Relaxed structures from a DFT study of Mg on Al's site in Al2O3 (R-3c)

They can include metastable forms, forms that only their symmetry keeps from distorting, and reference structures, such as a clean host or a free molecule. Many lattices were held, and may come from another functional. Learned potentials proposed many of the starting structures, and made any amorphous part.

A supercell with the defect (75 Al, 1 Mg and 114 O atoms, charge +1, net moment 2 μB), relaxed in HSE06:
190
Lattice="4.7596 10.9917 -4.3321 7.1393 -9.6178 -4.3321 -11.8989 -1.374 -4.3321" pbc="T T T"
Al 0.026 0.013 -11.052
Al -0.006 -2.748 -10.579
Al -2.372 1.399 -10.58
Al 2.389 1.377 -10.593
O 1.647 -2.855 -9.755
O -0.73 -1.258 -9.753
O -3.292 0 -9.765
O -3.108 -5.381 -9.743
O -0.924 -4.123 -9.745
O -3.112 -2.86 -9.745
O 4.034 -1.261 -9.744
O 1.461 0.003 -9.747
O 6.22 -0.006 -9.745
O -0.723 1.269 -9.738
O 4.035 1.266 -9.743
O -3.109 2.867 -9.738
O 1.653 2.864 -9.745
O -0.921 4.13 -9.733
O -3.113 5.388 -9.742
Al -4.759 -5.477 -8.891
Al 0.004 -5.496 -8.907
Al -2.379 -1.374 -8.906
Al 2.38 -1.377 -8.908
Al 7.065 -1.391 -8.864
Al 4.767 2.75 -8.912
Al -4.756 2.75 -8.903
Al 0 2.754 -8.905
Al -2.381 6.87 -8.905
Al -4.771 -8.237 -8.395
Al -2.375 -4.123 -8.418
Al 2.38 -4.121 -8.427
Al -4.752 0.008 -8.427
Al -0.001 0.002 -8.419
Al 4.748 0.011 -8.429
Al -2.383 4.124 -8.418
Al 2.38 4.111 -8.43
Al -4.757 8.256 -8.436
Al 9.559 0.087 -8.319
O -3.83 -9.611 -7.577
O -1.647 -8.354 -7.583
O -6.42 -8.33 -7.557
O -4.029 -6.752 -7.573
O 0.732 -6.759 -7.581
O -6.217 -5.481 -7.566
O -1.457 -5.498 -7.579
O 3.3 -5.493 -7.582
O -4.026 -4.23 -7.577
O 0.73 -4.236 -7.591
O 5.483 -4.226 -7.579
O -6.403 -2.635 -7.586
O -1.652 -2.636 -7.588
O 3.109 -2.635 -7.584
O 7.864 -2.633 -7.592
O -3.835 -1.372 -7.59
O 0.923 -1.373 -7.587
O 5.676 -1.364 -7.573
O 10.399 -1.384 -7.566
O -6.401 -0.113 -7.589
O -1.65 -0.108 -7.583
O 3.11 -0.117 -7.588
O 7.888 -0.126 -7.615
O -4.027 1.49 -7.587
O 0.73 1.49 -7.578
O 5.495 1.485 -7.586
O 10.283 1.534 -7.571
O -6.21 2.745 -7.582
O -1.457 2.748 -7.573
O 3.295 2.741 -7.571
O 8.07 2.749 -7.589
O -4.033 4.014 -7.578
O 0.733 4.011 -7.569
O 5.492 4.001 -7.584
O -6.427 5.605 -7.581
O -1.653 5.608 -7.575
O 3.126 5.59 -7.595
O -3.845 6.873 -7.584
O -6.438 8.138 -7.603
O -1.648 8.131 -7.577
O -4.024 9.731 -7.566
O 0.914 6.886 -7.55
Al 0.003 -2.753 -6.754
Al 2.377 1.35 -6.766
Al -7.147 -6.851 -6.729
Al -2.375 -6.871 -6.742
Al 2.38 -6.87 -6.742
Al 9.511 -2.759 -6.724
Al -4.755 -2.744 -6.745
Al 4.753 -2.745 -6.731
Al -7.123 1.372 -6.733
Al -2.387 1.372 -6.74
Al 7.144 1.382 -6.744
Al -4.765 5.499 -6.741
Al -0.02 5.479 -6.716
Al 4.791 5.479 -6.74
Al -2.377 9.617 -6.741
Al 2.383 -9.617 -6.255
Al 0.007 -5.502 -6.264
Al 4.744 -5.476 -6.254
Al -7.138 -1.376 -6.252
Al -2.382 -1.371 -6.268
Al 2.381 -1.382 -6.258
Al -0.014 2.742 -6.262
Al 4.769 2.745 -6.265
Al -4.753 2.754 -6.256
Al 2.437 6.764 -6.313
Al -2.393 6.87 -6.261
Al 7.137 6.886 -6.257
Al -4.76 -5.493 -6.249
Al 7.143 -1.382 -6.238
Al -9.51 2.747 -6.246
O 1.516 8.22 -5.609
O 4.038 -9.754 -5.404
O 1.656 -8.133 -5.416
O 6.38 -8.024 -5.39
O -0.922 -6.873 -5.416
O 3.826 -6.854 -5.416
O -3.111 -5.597 -5.399
O 1.649 -5.608 -5.414
O 6.399 -5.557 -5.404
O -5.478 -4.008 -5.402
O -0.716 -4.018 -5.431
O 4.027 -4.001 -5.41
O -8.043 -2.762 -5.421
O 1.461 -2.758 -5.429
O -3.301 -2.746 -5.418
O 6.216 -2.74 -5.411
O -10.159 -1.476 -5.413
O -5.483 -1.483 -5.418
O -0.731 -1.505 -5.438
O 4.034 -1.484 -5.416
O -7.851 0.118 -5.415
O -3.113 0.115 -5.432
O 1.662 0.114 -5.425
O 6.428 0.114 -5.429
O -10.442 1.375 -5.424
O -5.673 1.38 -5.415
O -0.904 1.368 -5.404
O 3.86 1.363 -5.432
O -7.863 2.637 -5.414
O -3.102 2.635 -5.414
O 1.636 2.626 -5.383
O 6.418 2.637 -5.421
O -5.488 4.236 -5.419
O -0.73 4.228 -5.408
O 4.03 4.218 -5.415
O -3.306 5.497 -5.416
O 1.461 5.472 -5.419
O 6.218 5.496 -5.416
O -0.744 6.745 -5.404
O 4.026 6.721 -5.412
O 6.38 8.365 -5.421
O 3.645 9.43 -5.365
Al 4.752 -8.203 -4.581
Al -2.352 -4.108 -4.612
Al 2.38 -4.123 -4.572
Al -0.014 -0.052 -4.582
Al -9.506 0.002 -4.575
Al -4.756 0.01 -4.579
Al 4.792 -0.017 -4.575
Al -2.386 4.125 -4.569
Al 4.741 8.197 -4.556
Al 2.386 4.128 -4.548
Al 2.381 -6.863 -4.095
Al 0.021 -2.752 -4.106
Al -4.774 -2.734 -4.107
Al 4.752 -2.747 -4.082
Al -7.133 1.374 -4.09
Al -2.375 1.376 -4.091
Al 2.496 1.373 -4.145
Al -0.005 5.488 -4.082
Al 4.762 5.475 -4.087
O 0.78 1.421 -3.394
O -1.64 -2.881 -3.275
O -4.03 -1.264 -3.257
O 0.752 -1.25 -3.302
O -1.472 -0.003 -3.3
O 3.316 0.006 -3.257
O 3.131 2.861 -3.257
O 3.105 -5.379 -3.247
O 0.922 -4.124 -3.25
O 3.102 -2.853 -3.244
O -6.21 -0.001 -3.247
O -4.025 1.261 -3.245
O -1.649 2.872 -3.245
O 0.922 4.131 -3.232
O 3.108 5.379 -3.245
Al -2.369 -1.364 -2.471
Al 2.365 -1.352 -2.41
Al -0.041 2.821 -2.333
Mg -0.074 -0.08 -1.779
